Relaxed crystal structures

ZrRhSi (Pnma), relaxed in r2SCAN:
{"group": "Pnma", "cell": {"a": 6.573, "b": 3.931, "c": 7.431}, "sites": [["Zr", "4c", 0.0176, 0.25, 0.6866], ["Rh", "4c", 0.1472, 0.25, 0.0667], ["Si", "4c", 0.7761, 0.25, 0.1142]]}

NbRhSi (Pnma), relaxed in revTPSS:
{"group": "Pnma", "cell": {"a": 6.373, "b": 3.74, "c": 7.292}, "sites": [["Nb", "4c", 0.0256, 0.25, 0.6744], ["Rh", "4c", 0.1444, 0.25, 0.0622], ["Si", "4c", 0.7681, 0.25, 0.1246]]}
